Relaxed structures: Fm-3m Pb(111) on P-3m1 MgI2(0001)

4 cells of Pb(111) on 3 of MgI2(0001), with [1-10] along [1-100]; the film is strained by +2.5% and +2.5% in the plane and −2.9% along its normal. The learned potential PET-MAD placed the film on the substrate, for up to three pairs of terminations. DFT then relaxed up to 6 Å on each side of the interface, with the rest of the substrate held and the rest of the film rigid, and the same atoms of each slab alone.

The interface (I18Mg9Pb20), relaxed in r2SCAN+rVV10:
47
Lattice="0 7.1972 0 -6.233 -3.5986 0 0 0 44.8" pbc="T T F"
I -2.08 1.196 6.581
I -4.158 4.794 6.581
I -0.003 4.794 6.581
Mg -4.16 -0.006 8.235
Mg -2.083 3.593 8.235
Mg -0.005 7.192 8.235
I -4.16 2.395 9.896
I -0.005 2.395 9.896
I -2.083 5.993 9.896
I -4.155 -2.399 13.416
I -2.078 1.2 13.416
I 0 4.798 13.416
Mg -4.155 0 15.081
Mg 0 0 15.081
Mg -2.078 3.599 15.081
I -2.078 -1.2 16.747
I -4.155 2.399 16.747
I 0 2.399 16.747
I -4.158 -2.39 20.228
I -2.08 1.21 20.228
I -0.003 4.809 20.225
Mg -4.155 0.01 21.888
Mg -0.004 0.009 21.892
Mg -2.081 3.611 21.891
I -2.08 -1.192 23.567
I -4.161 2.407 23.56
I -0.001 2.414 23.556
Pb -3.344 -0.357 27.297
Pb -0.182 1.377 27.305
Pb -3.27 3.227 27.305
Pb -0.167 5.002 27.291
Pb -5.377 -0.378 29.873
Pb -2.249 1.43 29.875
Pb -5.361 3.226 29.871
Pb -2.243 5.048 29.856
Pb -4.28 -2.089 32.643
Pb -1.164 -0.289 32.643
Pb -4.28 1.51 32.643
Pb -1.164 3.309 32.643
Pb -3.244 -0.292 35.499
Pb -0.127 1.507 35.499
Pb -3.244 3.307 35.499
Pb -0.127 5.106 35.499
Pb -5.318 -0.293 38.168
Pb -2.202 1.506 38.168
Pb -5.318 3.306 38.168
Pb -2.202 5.105 38.168

The strained slab of Fm-3m Pb(111) alone (Pb20), relaxed in r2SCAN+rVV10:
20
Lattice="0 7.1972 0 -6.233 -3.5986 0 0 0 25.6" pbc="T T F"
Pb -3.356 -0.491 7.423
Pb -0.186 1.354 7.426
Pb -3.355 3.2 7.427
Pb -0.223 4.976 7.43
Pb -5.418 -0.437 9.995
Pb -2.301 1.353 9.97
Pb -5.409 3.158 10.002
Pb -2.287 4.956 10.002
Pb -4.315 -2.172 12.786
Pb -1.199 -0.372 12.786
Pb -4.315 1.427 12.786
Pb -1.199 3.226 12.786
Pb -3.278 -0.375 15.641
Pb -0.162 1.425 15.641
Pb -3.278 3.224 15.641
Pb -0.162 5.023 15.641
Pb -5.353 -0.376 18.31
Pb -2.236 1.424 18.31
Pb -5.353 3.223 18.31
Pb -2.236 5.022 18.31
